Relaxed structures from a DFT study of these cases:
- SiH4 adsorbed on methylated amorphous SiO2 (a model of SiOCH), with 2.8 Si-CH3 and 1.4 OH per nm²
- the reaction O-H* + SiH4 → O-SiH3* + H2 on methylated amorphous SiO2 (a model of SiOCH), with 2.8 Si-CH3 and 1.4 OH per nm²

They can include metastable forms and reference structures, such as a clean host or a free molecule. Learned potentials proposed many of the starting structures, and made any amorphous part.

A slab (C4H24O56Si30), relaxed in r2SCAN+rVV10 with the first 34 atoms held:
114
Lattice="12.0481 0 0 -0.1842 12.0409 0 0 0 27.5" pbc="T T F"
H 6.495 8.504 6
H 1.397 2.37 6.221
H 5.891 4.253 6.189
H 11.44 11.547 6.236
O 0.269 11.59 6.618
O 0.771 2.226 6.933
O 8.161 3.645 7.092
H 10.634 4.226 7.212
Si 6.606 3.958 7.436
Si 6.571 8.685 7.449
Si 0.771 0.764 7.654
O 7.192 10.182 7.744
H 2.94 4.14 7.884
Si 9.444 3.98 8.027
O 5.941 2.668 8.148
O 7.549 7.546 8.092
O 5.076 8.57 8.086
O 2.237 0.405 8.21
O 6.488 5.182 8.481
O 9.145 0.083 8.704
O 11.695 0.874 8.784
O 9.067 5.368 8.81
O 3.884 10.753 8.875
O 9.703 2.679 8.951
Si 7.654 6.183 8.968
Si 7.948 10.878 9
Si 3.326 0.06 9.346
Si 10.2 1.178 9.301
Si 4.285 9.267 9.312
O 8.806 9.659 9.647
O 2.968 8.441 9.835
O 6.863 11.426 10.101
O 5.329 9.28 10.562
O 2.308 11.819 10.685
Si 3.016 4.302 9.33
O 3.019 5.896 9.471
O 4.474 1.163 9.661
Si 5.366 2.514 9.67
O 4.38 3.743 9.992
O 1.795 3.61 10.144
O 7.302 6.465 10.515
Si 2.851 7.025 10.584
O 6.533 2.626 10.814
O 10.326 1.089 10.903
Si 9.203 9.479 11.212
O 1.411 6.788 11.295
O 11.722 3.27 11.539
O 10.683 10.02 11.475
O 4.133 7.038 11.59
Si 1.293 3.319 11.658
O 9.016 7.966 11.72
Si 7.095 11.469 11.715
Si 10.466 2.337 11.924
O 9.04 3.159 11.865
Si 4.967 8.408 11.922
Si 7.58 2.414 12.037
Si 7.669 7.093 11.951
Si 2.002 0.295 12.13
O 7.938 0.849 12.064
O 8.179 10.353 12.095
O 1.956 1.929 12.195
O 0.313 11.828 12.329
O 6.408 7.969 12.519
O 1.69 4.57 12.645
O 5.867 11.273 12.745
Si 1.164 6.121 12.761
Si 11.438 10.597 12.78
O 3.978 9.26 12.87
O 7.993 5.96 13.031
O 0.28 9.348 13.282
O 2.736 11.629 13.262
O 10.76 1.819 13.413
O 11.704 6.12 13.366
O 7.087 2.762 13.543
H 9.216 3.896 13.746
O 1.935 7.172 13.748
O 10.399 11.23 13.871
Si 3.353 10.291 13.96
H 4.128 2.85 14.063
Si 1.138 8.482 14.352
Si 5.967 11.25 14.411
Si 10.331 0.683 14.487
O 9.179 4.291 14.627
Si 8.498 5.78 14.57
H 7.051 9.112 14.706
H 8.275 10.373 14.721
O 6.241 0.73 14.935
O 8.795 1.021 14.851
Si 7.391 1.867 14.913
Si 11.292 6.493 14.937
O 9.702 6.826 14.94
O 2.266 9.504 14.881
O 4.529 10.73 14.95
C 7.27 10.124 15.049
H 1.946 2.599 15.12
Si 3.301 3.186 15.243
H 3.191 4.662 15.365
H 6.226 5.472 15.431
O 0.06 7.857 15.384
H 11.5 4.169 15.679
C 7.1 6.055 15.728
H 6.82 7.11 15.708
O 11.28 0.749 15.797
C 11.793 5.139 16.08
H 7.241 10.131 16.141
H 0.828 5.154 16.22
H 11.253 1.541 16.336
H 3.946 2.66 16.471
C 7.263 2.779 16.498
H 6.371 3.401 16.54
H 8.135 3.395 16.7
H 7.357 5.801 16.756
H 11.329 5.268 17.06
H 7.17 2.026 17.286

A slab (C4H24O56Si30), relaxed in r2SCAN+rVV10 with the first 34 atoms held:
114
Lattice="12.0481 0 0 -0.1842 12.0409 0 0 0 27.5" pbc="T T F"
H 6.495 8.504 6
H 1.397 2.37 6.221
H 5.891 4.253 6.189
H 11.44 11.547 6.236
O 0.269 11.59 6.618
O 0.771 2.226 6.933
O 8.161 3.645 7.092
H 10.634 4.226 7.212
Si 6.606 3.958 7.436
Si 6.571 8.685 7.449
Si 0.771 0.764 7.654
O 7.192 10.182 7.744
H 2.94 4.14 7.884
Si 9.444 3.98 8.027
O 5.941 2.668 8.148
O 7.549 7.546 8.092
O 5.076 8.57 8.086
O 2.237 0.405 8.21
O 6.488 5.182 8.481
O 9.145 0.083 8.704
O 11.695 0.874 8.784
O 9.067 5.368 8.81
O 3.884 10.753 8.875
O 9.703 2.679 8.951
Si 7.654 6.183 8.968
Si 7.948 10.878 9
Si 3.326 0.06 9.346
Si 10.2 1.178 9.301
Si 4.285 9.267 9.312
O 8.806 9.659 9.647
O 2.968 8.441 9.835
O 6.863 11.426 10.101
O 5.329 9.28 10.562
O 2.308 11.819 10.685
Si 3.018 4.303 9.329
O 3.024 5.898 9.466
O 4.473 1.163 9.662
Si 5.367 2.514 9.67
O 4.381 3.743 9.991
O 1.797 3.617 10.148
O 7.305 6.466 10.515
Si 2.851 7.024 10.582
O 6.534 2.625 10.812
O 10.327 1.09 10.903
Si 9.199 9.482 11.214
O 1.409 6.784 11.29
O 11.722 3.27 11.536
O 10.674 10.037 11.482
O 4.132 7.036 11.589
Si 1.293 3.325 11.661
O 9.018 7.969 11.72
Si 7.092 11.468 11.715
Si 10.466 2.338 11.925
O 9.038 3.156 11.871
Si 4.966 8.406 11.92
Si 7.577 2.411 12.039
Si 7.672 7.093 11.952
Si 2.003 0.299 12.127
O 7.937 0.846 12.061
O 8.172 10.35 12.098
O 1.96 1.933 12.194
O 0.315 11.837 12.335
O 6.406 7.968 12.518
O 1.684 4.573 12.653
O 5.862 11.272 12.744
Si 1.156 6.123 12.757
Si 11.43 10.611 12.787
O 3.97 9.261 12.861
O 7.997 5.963 13.033
O 0.269 9.359 13.285
O 2.733 11.636 13.269
O 10.768 1.822 13.413
O 11.696 6.127 13.36
O 7.072 2.753 13.542
H 9.213 3.893 13.747
O 1.928 7.178 13.741
O 10.411 11.255 13.89
Si 3.35 10.288 13.956
H 3.911 2.504 14.34
Si 1.128 8.484 14.348
Si 5.966 11.243 14.411
Si 10.32 0.714 14.507
O 9.159 4.28 14.63
Si 8.494 5.774 14.576
H 7.076 9.112 14.668
H 8.277 10.392 14.749
O 8.777 1.012 14.845
O 6.233 0.721 14.937
Si 7.38 1.865 14.916
Si 11.294 6.484 14.939
O 2.256 9.511 14.876
O 4.527 10.719 14.947
O 9.703 6.811 14.952
C 7.269 10.117 15.045
H 1.647 2.172 15.136
H 6.218 5.472 15.419
O 0.055 7.857 15.381
Si 3.066 2.362 15.544
C 7.088 6.057 15.722
H 6.809 7.112 15.694
H 0.055 0.941 15.845
H 11.42 4.17 15.773
O 11.145 0.912 15.884
H 0.87 5.074 16.076
C 11.827 5.136 16.07
H 7.214 10.092 16.136
H 3.492 1.201 16.358
H 3.147 3.597 16.363
C 7.223 2.776 16.497
H 6.317 3.382 16.525
H 8.081 3.409 16.707
H 7.336 5.808 16.754
H 11.509 5.347 17.093
H 7.141 2.025 17.286

A slab (C4H24O56Si30), relaxed in r2SCAN+rVV10 with the first 34 atoms held:
114
Lattice="12.0481 0 0 -0.1842 12.0409 0 0 0 27.5" pbc="T T F"
H 6.495 8.504 6
H 1.397 2.37 6.221
H 5.891 4.253 6.189
H 11.44 11.547 6.236
O 0.269 11.59 6.618
O 0.771 2.226 6.933
O 8.161 3.645 7.092
H 10.634 4.226 7.212
Si 6.606 3.958 7.436
Si 6.571 8.685 7.449
Si 0.771 0.764 7.654
O 7.192 10.182 7.744
H 2.94 4.14 7.884
Si 9.444 3.98 8.027
O 5.941 2.668 8.148
O 7.549 7.546 8.092
O 5.076 8.57 8.086
O 2.237 0.405 8.21
O 6.488 5.182 8.481
O 9.145 0.083 8.704
O 11.695 0.874 8.784
O 9.067 5.368 8.81
O 3.884 10.753 8.875
O 9.703 2.679 8.951
Si 7.654 6.183 8.968
Si 7.948 10.878 9
Si 3.326 0.06 9.346
Si 10.2 1.178 9.301
Si 4.285 9.267 9.312
O 8.806 9.659 9.647
O 2.968 8.441 9.835
O 6.863 11.426 10.101
O 5.329 9.28 10.562
O 2.308 11.819 10.685
Si 3.015 4.303 9.33
O 3.02 5.897 9.47
O 4.474 1.163 9.662
Si 5.367 2.515 9.671
O 4.379 3.742 9.992
O 1.793 3.614 10.147
O 7.304 6.467 10.515
Si 2.851 7.025 10.584
O 6.535 2.629 10.811
O 10.328 1.088 10.903
Si 9.2 9.482 11.213
O 1.412 6.785 11.298
O 11.723 3.268 11.546
O 10.679 10.03 11.478
O 4.134 7.038 11.59
Si 1.294 3.322 11.661
O 9.017 7.969 11.72
Si 7.093 11.47 11.715
Si 10.468 2.332 11.93
O 9.042 3.155 11.872
Si 4.967 8.407 11.921
Si 7.579 2.414 12.038
Si 7.67 7.094 11.952
Si 2.005 0.298 12.128
O 7.936 0.849 12.06
O 8.178 10.355 12.098
O 1.961 1.931 12.193
O 0.317 11.832 12.333
O 6.407 7.972 12.518
O 1.694 4.569 12.651
O 5.864 11.272 12.745
Si 1.165 6.119 12.765
Si 11.438 10.601 12.781
O 3.972 9.261 12.866
O 7.991 5.964 13.033
O 0.282 9.35 13.274
O 2.735 11.635 13.267
O 10.768 1.807 13.415
O 11.708 6.118 13.372
O 7.076 2.76 13.54
H 9.216 3.902 13.744
O 1.939 7.174 13.748
O 10.424 11.237 13.894
Si 3.353 10.291 13.957
H 4.096 2.771 14.094
Si 1.137 8.481 14.346
Si 5.966 11.251 14.412
Si 10.318 0.696 14.505
O 9.164 4.289 14.627
Si 8.496 5.782 14.574
H 7.047 9.113 14.71
H 8.273 10.373 14.722
O 8.777 1.011 14.836
O 6.231 0.731 14.933
Si 7.383 1.869 14.913
Si 11.294 6.489 14.945
O 9.705 6.824 14.94
O 2.258 9.513 14.878
O 4.527 10.727 14.949
H 1.905 2.428 15.1
C 7.267 10.126 15.051
Si 3.274 2.963 15.308
H 6.216 5.509 15.427
O 0.058 7.864 15.38
H 3.183 4.412 15.618
C 7.102 6.066 15.734
H 6.846 7.128 15.735
H 11.423 4.181 15.793
O 11.133 0.886 15.889
H 12.031 0.556 15.952
C 11.802 5.155 16.101
H 7.24 10.135 16.143
H 0.844 5.111 16.155
H 3.896 2.265 16.458
C 7.253 2.782 16.496
H 6.38 3.434 16.52
H 8.142 3.368 16.711
H 7.355 5.788 16.757
H 11.434 5.366 17.108
H 7.124 2.035 17.282

A slab (C4H24O56Si30), relaxed in r2SCAN+rVV10 with the first 34 atoms held:
114
Lattice="12.0481 0 0 -0.1842 12.0409 0 0 0 27.5" pbc="T T F"
H 6.495 8.504 6
H 1.397 2.37 6.221
H 5.891 4.253 6.189
H 11.44 11.547 6.236
O 0.269 11.59 6.618
O 0.771 2.226 6.933
O 8.161 3.645 7.092
H 10.634 4.226 7.212
Si 6.606 3.958 7.436
Si 6.571 8.685 7.449
Si 0.771 0.764 7.654
O 7.192 10.182 7.744
H 2.94 4.14 7.884
Si 9.444 3.98 8.027
O 5.941 2.668 8.148
O 7.549 7.546 8.092
O 5.076 8.57 8.086
O 2.237 0.405 8.21
O 6.488 5.182 8.481
O 9.145 0.083 8.704
O 11.695 0.874 8.784
O 9.067 5.368 8.81
O 3.884 10.753 8.875
O 9.703 2.679 8.951
Si 7.654 6.183 8.968
Si 7.948 10.878 9
Si 3.326 0.06 9.346
Si 10.2 1.178 9.301
Si 4.285 9.267 9.312
O 8.806 9.659 9.647
O 2.968 8.441 9.835
O 6.863 11.426 10.101
O 5.329 9.28 10.562
O 2.308 11.819 10.685
Si 3.015 4.303 9.33
O 3.02 5.897 9.468
O 4.473 1.163 9.662
Si 5.366 2.514 9.67
O 4.379 3.742 9.991
O 1.794 3.615 10.148
O 7.305 6.467 10.515
Si 2.851 7.024 10.583
O 6.535 2.628 10.81
O 10.326 1.089 10.904
Si 9.2 9.483 11.213
O 1.409 6.788 11.291
O 11.723 3.266 11.544
O 10.677 10.037 11.478
O 4.133 7.036 11.59
Si 1.294 3.324 11.663
O 9.018 7.97 11.72
Si 7.091 11.468 11.715
Si 10.467 2.332 11.931
O 9.039 3.153 11.877
Si 4.966 8.406 11.92
Si 7.575 2.412 12.04
Si 7.672 7.094 11.952
Si 2.005 0.299 12.127
O 7.933 0.847 12.062
O 8.176 10.354 12.098
O 1.964 1.932 12.193
O 0.317 11.836 12.336
O 6.407 7.969 12.518
O 1.686 4.574 12.65
O 5.862 11.267 12.744
Si 1.157 6.123 12.757
Si 11.433 10.608 12.783
O 3.967 9.259 12.86
O 8 5.964 13.032
O 0.274 9.355 13.278
O 2.735 11.636 13.269
O 10.768 1.812 13.418
O 11.697 6.128 13.36
O 7.063 2.757 13.539
H 9.213 3.892 13.745
O 1.931 7.176 13.743
O 10.417 11.246 13.893
Si 3.351 10.288 13.955
Si 1.13 8.482 14.345
H 3.917 2.564 14.355
Si 5.966 11.244 14.411
Si 10.312 0.703 14.509
O 9.157 4.278 14.629
Si 8.494 5.773 14.575
H 7.069 9.113 14.692
H 8.278 10.387 14.735
O 8.771 1.02 14.836
O 6.226 0.724 14.933
Si 7.372 1.869 14.913
Si 11.296 6.484 14.94
O 2.254 9.513 14.876
O 4.53 10.713 14.947
O 9.705 6.809 14.953
C 7.272 10.124 15.048
H 1.623 2.263 15.094
H 6.215 5.478 15.41
O 0.054 7.861 15.379
Si 3.04 2.369 15.53
C 7.086 6.057 15.719
H 6.811 7.113 15.696
H 11.433 4.17 15.769
H -0.002 0.656 15.931
O 11.117 0.889 15.898
H 0.878 5.079 16.074
C 11.834 5.137 16.068
H 7.231 10.119 16.14
H 3.412 1.135 16.261
H 3.159 3.534 16.443
C 7.219 2.777 16.497
H 6.31 3.379 16.53
H 8.075 3.412 16.706
H 7.33 5.802 16.751
H 11.516 5.343 17.093
H 7.142 2.023 17.283

A slab (C4H24O56Si30), relaxed in r2SCAN+rVV10 with the first 34 atoms held:
114
Lattice="12.0481 0 0 -0.1842 12.0409 0 0 0 27.5" pbc="T T F"
H 6.495 8.504 6
H 1.397 2.37 6.221
H 5.891 4.253 6.189
H 11.44 11.547 6.236
O 0.269 11.59 6.618
O 0.771 2.226 6.933
O 8.161 3.645 7.092
H 10.634 4.226 7.212
Si 6.606 3.958 7.436
Si 6.571 8.685 7.449
Si 0.771 0.764 7.654
O 7.192 10.182 7.744
H 2.94 4.14 7.884
Si 9.444 3.98 8.027
O 5.941 2.668 8.148
O 7.549 7.546 8.092
O 5.076 8.57 8.086
O 2.237 0.405 8.21
O 6.488 5.182 8.481
O 9.145 0.083 8.704
O 11.695 0.874 8.784
O 9.067 5.368 8.81
O 3.884 10.753 8.875
O 9.703 2.679 8.951
Si 7.654 6.183 8.968
Si 7.948 10.878 9
Si 3.326 0.06 9.346
Si 10.2 1.178 9.301
Si 4.285 9.267 9.312
O 8.806 9.659 9.647
O 2.968 8.441 9.835
O 6.863 11.426 10.101
O 5.329 9.28 10.562
O 2.308 11.819 10.685
Si 3.015 4.298 9.331
O 3.012 5.893 9.469
O 4.473 1.164 9.663
Si 5.367 2.515 9.67
O 4.384 3.745 9.99
O 1.803 3.598 10.153
O 7.308 6.464 10.516
Si 2.85 7.023 10.581
O 6.538 2.627 10.808
O 10.325 1.086 10.903
Si 9.201 9.483 11.213
O 1.409 6.79 11.292
O 11.729 3.256 11.547
O 10.677 10.037 11.482
O 4.137 7.032 11.582
Si 1.3 3.316 11.669
O 9.022 7.969 11.719
Si 7.091 11.468 11.715
Si 10.468 2.328 11.932
O 9.043 3.153 11.874
Si 4.972 8.4 11.918
Si 7.578 2.413 12.037
Si 7.678 7.091 11.952
Si 2.007 0.294 12.13
O 7.932 0.847 12.063
O 8.174 10.352 12.097
O 1.969 1.928 12.218
O 0.317 11.835 12.34
O 6.412 7.965 12.516
O 1.689 4.573 12.647
O 5.86 11.268 12.743
Si 1.159 6.121 12.756
Si 11.434 10.608 12.788
O 3.984 9.244 12.875
O 8.005 5.962 13.034
O 0.274 9.355 13.285
O 2.741 11.612 13.251
O 10.763 1.809 13.42
O 11.699 6.125 13.358
O 7.067 2.762 13.536
H 9.216 3.89 13.746
O 1.932 7.173 13.742
O 10.417 11.244 13.898
Si 3.353 10.277 13.956
Si 1.132 8.478 14.348
Si 5.959 11.253 14.409
Si 10.309 0.701 14.513
O 9.159 4.275 14.631
Si 8.499 5.771 14.577
H 7.04 9.117 14.718
H 8.266 10.377 14.717
O 8.765 1.016 14.836
O 6.216 0.735 14.925
Si 7.371 1.873 14.909
H 3.463 2.307 14.937
Si 11.301 6.478 14.939
O 2.259 9.504 14.88
O 9.71 6.805 14.955
O 4.521 10.73 14.951
C 7.262 10.132 15.052
H 6.216 5.501 15.42
O 0.058 7.854 15.382
C 7.099 6.062 15.729
H 6.843 7.123 15.722
H 2.01 0.587 15.825
H 11.433 4.163 15.769
H 12.037 0.633 15.948
O 11.115 0.896 15.9
H 0.883 5.067 16.062
C 11.84 5.129 16.064
H 7.239 10.148 16.144
Si 2.897 1.731 16.177
C 7.221 2.78 16.494
H 6.327 3.404 16.517
H 8.09 3.393 16.713
H 7.347 5.79 16.755
H 2.078 2.749 16.878
H 3.967 1.245 17.074
H 11.529 5.337 17.09
H 7.116 2.027 17.278

A slab (C4H24O56Si30), relaxed in r2SCAN+rVV10 with the first 34 atoms held:
114
Lattice="12.0481 0 0 -0.1842 12.0409 0 0 0 27.5" pbc="T T F"
H 6.495 8.504 6
H 1.397 2.37 6.221
H 5.891 4.253 6.189
H 11.44 11.547 6.236
O 0.269 11.59 6.618
O 0.771 2.226 6.933
O 8.161 3.645 7.092
H 10.634 4.226 7.212
Si 6.606 3.958 7.436
Si 6.571 8.685 7.449
Si 0.771 0.764 7.654
O 7.192 10.182 7.744
H 2.94 4.14 7.884
Si 9.444 3.98 8.027
O 5.941 2.668 8.148
O 7.549 7.546 8.092
O 5.076 8.57 8.086
O 2.237 0.405 8.21
O 6.488 5.182 8.481
O 9.145 0.083 8.704
O 11.695 0.874 8.784
O 9.067 5.368 8.81
O 3.884 10.753 8.875
O 9.703 2.679 8.951
Si 7.654 6.183 8.968
Si 7.948 10.878 9
Si 3.326 0.06 9.346
Si 10.2 1.178 9.301
Si 4.285 9.267 9.312
O 8.806 9.659 9.647
O 2.968 8.441 9.835
O 6.863 11.426 10.101
O 5.329 9.28 10.562
O 2.308 11.819 10.685
Si 3.015 4.301 9.33
O 3.018 5.896 9.469
O 4.473 1.163 9.662
Si 5.366 2.514 9.67
O 4.38 3.743 9.991
O 1.796 3.611 10.148
O 7.305 6.467 10.516
Si 2.85 7.024 10.582
O 6.535 2.627 10.81
O 10.327 1.089 10.903
Si 9.2 9.482 11.213
O 1.409 6.787 11.292
O 11.724 3.266 11.544
O 10.677 10.034 11.48
O 4.134 7.035 11.587
Si 1.295 3.322 11.663
O 9.017 7.969 11.721
Si 7.092 11.468 11.715
Si 10.467 2.334 11.929
O 9.039 3.155 11.874
Si 4.966 8.406 11.92
Si 7.577 2.412 12.039
Si 7.671 7.094 11.953
Si 2.004 0.298 12.128
O 7.935 0.847 12.06
O 8.176 10.353 12.098
O 1.963 1.931 12.198
O 0.316 11.834 12.337
O 6.406 7.97 12.518
O 1.688 4.574 12.65
O 5.864 11.27 12.745
Si 1.158 6.123 12.758
Si 11.432 10.607 12.785
O 3.967 9.26 12.86
O 7.995 5.964 13.035
O 0.272 9.355 13.282
O 2.735 11.636 13.27
O 10.766 1.814 13.416
O 11.699 6.124 13.362
O 7.067 2.754 13.539
H 9.213 3.894 13.744
O 1.931 7.175 13.744
O 10.414 11.247 13.891
Si 3.351 10.287 13.956
Si 1.13 8.482 14.348
H 3.9 2.531 14.374
Si 5.967 11.244 14.411
Si 10.313 0.705 14.508
O 9.156 4.279 14.629
Si 8.494 5.774 14.577
H 7.055 9.109 14.716
H 8.277 10.373 14.717
O 8.769 1.008 14.839
O 6.224 0.724 14.935
Si 7.374 1.865 14.913
Si 11.296 6.483 14.941
O 2.255 9.512 14.877
O 4.53 10.712 14.947
O 9.705 6.81 14.952
H 1.615 2.3 15.149
C 7.274 10.124 15.05
H 6.216 5.488 15.426
O 0.056 7.858 15.381
Si 3.044 2.321 15.561
C 7.095 6.058 15.73
H 6.83 7.117 15.719
H 11.416 4.172 15.782
H 0.031 0.813 15.886
O 11.123 0.899 15.893
H 0.87 5.072 16.08
C 11.827 5.138 16.075
H 7.25 10.139 16.143
H 3.369 1.04 16.229
C 7.223 2.776 16.495
H 3.233 3.439 16.521
H 6.325 3.393 16.52
H 8.089 3.396 16.708
H 7.347 5.792 16.757
H 11.51 5.354 17.098
H 7.129 2.024 17.283

A slab (C4H20O56Si29), relaxed in r2SCAN+rVV10 with the first 34 atoms held:
109
Lattice="12.0481 0 0 -0.1842 12.0409 0 0 0 27.5" pbc="T T F"
H 6.495 8.504 6
H 1.397 2.37 6.221
H 5.891 4.253 6.189
H 11.44 11.547 6.236
O 0.269 11.59 6.618
O 0.771 2.226 6.933
O 8.161 3.645 7.092
H 10.634 4.226 7.212
Si 6.606 3.958 7.436
Si 6.571 8.685 7.449
Si 0.771 0.764 7.654
O 7.192 10.182 7.744
H 2.94 4.14 7.884
Si 9.444 3.98 8.027
O 5.941 2.668 8.148
O 7.549 7.546 8.092
O 5.076 8.57 8.086
O 2.237 0.405 8.21
O 6.488 5.182 8.481
O 9.145 0.083 8.704
O 11.695 0.874 8.784
O 9.067 5.368 8.81
O 3.884 10.753 8.875
O 9.703 2.679 8.951
Si 7.654 6.183 8.968
Si 7.948 10.878 9
Si 3.326 0.06 9.346
Si 10.2 1.178 9.301
Si 4.285 9.267 9.312
O 8.806 9.659 9.647
O 2.968 8.441 9.835
O 6.863 11.426 10.101
O 5.329 9.28 10.562
O 2.308 11.819 10.685
Si 3.014 4.297 9.331
O 3.009 5.892 9.47
O 4.473 1.164 9.663
Si 5.367 2.515 9.67
O 4.382 3.745 9.99
O 1.801 3.596 10.151
O 7.306 6.465 10.516
Si 2.849 7.024 10.582
O 6.538 2.629 10.808
O 10.325 1.085 10.903
Si 9.201 9.482 11.212
O 1.408 6.794 11.294
O 10.681 10.03 11.475
O 11.729 3.255 11.55
O 4.136 7.032 11.583
Si 1.3 3.315 11.668
O 9.018 7.969 11.72
Si 7.092 11.467 11.715
Si 10.468 2.326 11.933
O 9.043 3.152 11.875
Si 4.968 8.402 11.918
Si 7.578 2.414 12.038
Si 7.673 7.092 11.953
Si 2.008 0.295 12.131
O 7.931 0.848 12.062
O 8.18 10.355 12.097
O 1.97 1.929 12.216
O 0.317 11.832 12.334
O 6.408 7.968 12.517
O 1.69 4.574 12.643
O 5.863 11.264 12.743
Si 1.16 6.12 12.756
Si 11.439 10.601 12.779
O 3.972 9.249 12.866
O 7.999 5.964 13.035
O 0.281 9.351 13.277
O 2.735 11.619 13.264
O 10.762 1.802 13.419
O 11.701 6.124 13.36
O 7.069 2.761 13.537
H 9.215 3.893 13.744
O 1.935 7.17 13.744
O 10.42 11.232 13.892
Si 3.353 10.28 13.957
Si 1.135 8.476 14.345
Si 5.962 11.249 14.41
Si 10.308 0.688 14.505
O 9.164 4.28 14.628
Si 8.499 5.774 14.576
H 7.051 9.117 14.714
H 8.273 10.38 14.719
O 8.767 1.012 14.831
O 6.217 0.732 14.925
Si 7.372 1.869 14.909
Si 11.299 6.481 14.939
O 9.709 6.811 14.95
O 2.258 9.506 14.881
O 4.529 10.713 14.949
C 7.269 10.132 15.051
H 6.221 5.495 15.43
O 0.057 7.858 15.379
C 7.102 6.061 15.732
H 6.839 7.121 15.722
H 11.443 4.166 15.761
O 11.122 0.87 15.892
H 11.976 0.449 15.986
H 0.872 5.089 16.105
C 11.829 5.135 16.073
H 7.244 10.145 16.143
C 7.236 2.775 16.496
H 6.345 3.401 16.527
H 8.111 3.382 16.708
H 7.355 5.794 16.759
H 11.481 5.333 17.089
H 7.135 2.02 17.279

A slab (C4H20O56Si29), relaxed in r2SCAN+rVV10 with the first 34 atoms held:
109
Lattice="12.0481 0 0 -0.1842 12.0409 0 0 0 27.5" pbc="T T F"
H 6.495 8.504 6
H 1.397 2.37 6.221
H 5.891 4.253 6.189
H 11.44 11.547 6.236
O 0.269 11.59 6.618
O 0.771 2.226 6.933
O 8.161 3.645 7.092
H 10.634 4.226 7.212
Si 6.606 3.958 7.436
Si 6.571 8.685 7.449
Si 0.771 0.764 7.654
O 7.192 10.182 7.744
H 2.94 4.14 7.884
Si 9.444 3.98 8.027
O 5.941 2.668 8.148
O 7.549 7.546 8.092
O 5.076 8.57 8.086
O 2.237 0.405 8.21
O 6.488 5.182 8.481
O 9.145 0.083 8.704
O 11.695 0.874 8.784
O 9.067 5.368 8.81
O 3.884 10.753 8.875
O 9.703 2.679 8.951
Si 7.654 6.183 8.968
Si 7.948 10.878 9
Si 3.326 0.06 9.346
Si 10.2 1.178 9.301
Si 4.285 9.267 9.312
O 8.806 9.659 9.647
O 2.968 8.441 9.835
O 6.863 11.426 10.101
O 5.329 9.28 10.562
O 2.308 11.819 10.685
Si 3.015 4.298 9.331
O 3.013 5.892 9.468
O 4.473 1.163 9.661
Si 5.366 2.514 9.669
O 4.383 3.744 9.991
O 1.8 3.599 10.151
O 7.307 6.463 10.516
Si 2.851 7.023 10.58
O 6.536 2.624 10.807
O 10.323 1.087 10.904
Si 9.204 9.481 11.212
O 1.408 6.792 11.287
O 11.727 3.259 11.544
O 10.683 10.025 11.478
O 4.137 7.032 11.582
Si 1.299 3.314 11.667
O 9.019 7.968 11.72
Si 7.093 11.466 11.714
Si 10.465 2.333 11.927
O 9.038 3.156 11.868
Si 4.968 8.402 11.919
Si 7.577 2.412 12.035
Si 7.674 7.091 11.952
Si 2.006 0.293 12.134
O 7.931 0.846 12.07
O 8.179 10.353 12.095
O 1.967 1.928 12.214
O 0.314 11.832 12.334
O 6.409 7.964 12.517
O 1.683 4.575 12.644
O 5.863 11.261 12.74
Si 1.156 6.123 12.751
Si 11.435 10.604 12.784
O 3.976 9.247 12.869
O 8.003 5.962 13.035
O 0.269 9.353 13.293
O 2.738 11.614 13.259
O 10.752 1.819 13.419
O 11.694 6.129 13.35
O 7.07 2.765 13.535
O 1.927 7.17 13.742
H 9.207 3.883 13.754
O 10.392 11.238 13.873
Si 3.353 10.279 13.96
Si 1.133 8.479 14.352
Si 5.964 11.243 14.406
Si 10.314 0.688 14.493
O 9.159 4.275 14.636
Si 8.497 5.772 14.577
H 7.063 9.115 14.712
H 8.279 10.382 14.716
O 6.225 0.727 14.919
O 8.779 1.035 14.857
Si 7.367 1.871 14.905
Si 11.3 6.481 14.93
O 2.265 9.496 14.882
O 4.533 10.711 14.949
O 9.709 6.804 14.959
C 7.276 10.131 15.048
H 6.221 5.482 15.431
O 0.061 7.846 15.386
H 11.452 4.157 15.679
C 7.096 6.061 15.727
H 6.824 7.118 15.701
O 11.252 0.752 15.811
C 11.835 5.112 16.038
H 0.878 5.067 16.071
H 7.251 10.143 16.14
H 11.162 1.511 16.388
C 7.198 2.779 16.489
H 6.276 3.361 16.515
H 8.038 3.434 16.701
H 7.349 5.811 16.758
H 11.48 5.274 17.058
H 7.128 2.025 17.278
